Relaxed crystal structures

CuSbP2Se6 (R-3), relaxed in r2SCAN+rVV10:
{"group": "R-3", "cell": {"a": 6.527, "c": 40.381}, "sites": [["Sb", "6c", 0, 0, 0.0903], ["Cu", "6c", 0, 0, 0.3839], ["P", "6c", 0, 0, 0.2208], ["P", "6c", 0, 0, 0.2766], ["Se", "18f", 0.002, 0.3538, 0.3726], ["Se", "18f", 0.0076, 0.6338, 0.127]]}

CuInP2Se6 (R-3), relaxed in r2SCAN+rVV10:
{"group": "R-3", "cell": {"a": 6.419, "c": 40.492}, "sites": [["In", "6c", 0, 0, 0.0899], ["Cu", "6c", 0, 0, 0.3835], ["P", "6c", 0, 0, 0.2211], ["P", "6c", 0, 0, 0.2767], ["Se", "18f", -0.0096, 0.3533, 0.3733], ["Se", "18f", 0.0076, 0.6478, 0.1261]]}
